Relaxed crystal structures

Sr2Cu3O4Br2 (I4/mmm), relaxed in r2SCAN:
{"group": "I4/mmm", "cell": {"a": 5.463, "c": 13.54}, "sites": [["Sr", "4e", 0, 0, 0.3705], ["Cu", "2a", 0, 0, 0], ["Cu", "4c", 0, 0.5, 0], ["O", "8h", 0.2509, 0.2509, 0], ["Br", "4d", 0, 0.5, 0.25]]}

Sr2CuO2F2 (I4/mmm), relaxed in HSE06:
{"group": "I4/mmm", "cell": {"a": 3.969, "c": 12.8}, "sites": [["Sr", "4e", 0, 0, 0.3664], ["Cu", "2a", 0, 0, 0], ["O", "4c", 0, 0.5, 0], ["F", "4d", 0, 0.5, 0.25]]}

Ba3SrCuO5 (Imm2), relaxed in r2SCAN:
{"group": "Imm2", "cell": {"a": 3.817, "b": 3.976, "c": 23.743}, "sites": [["Cu", "2a", 0, 0, 0], ["O", "2b", 0, 0.5, 0.0013], ["O", "2a", 0, 0, 0.0822], ["Ba", "2a", 0, 0, 0.1985], ["O", "2a", 0, 0, 0.3085], ["Ba", "2a", 0, 0, 0.4204], ["Ba", "2a", 0, 0, 0.5816], ["O", "2a", 0, 0, 0.7031], ["Sr", "2a", 0, 0, 0.8093], ["O", "2a", 0, 0, 0.9169]]}

Ba3SrCuO5 (Pmmn), relaxed in r2SCAN:
{"group": "Pmmn", "origin": 2, "cell": {"a": 3.801, "b": 3.982, "c": 23.809}, "sites": [["Cu", "2a", 0.25, 0.25, 0.1392], ["O", "2b", 0.25, 0.75, 0.1392], ["O", "2a", 0.25, 0.25, 0.0573], ["O", "2a", 0.25, 0.25, 0.221], ["Ba", "2a", 0.25, 0.25, 0.3369], ["O", "2a", 0.25, 0.25, 0.4484], ["Sr", "2a", 0.25, 0.25, 0.5527], ["O", "2a", 0.25, 0.25, 0.66], ["Ba", "2a", 0.25, 0.25, 0.7798], ["Ba", "2a", 0.25, 0.25, 0.9418]]}
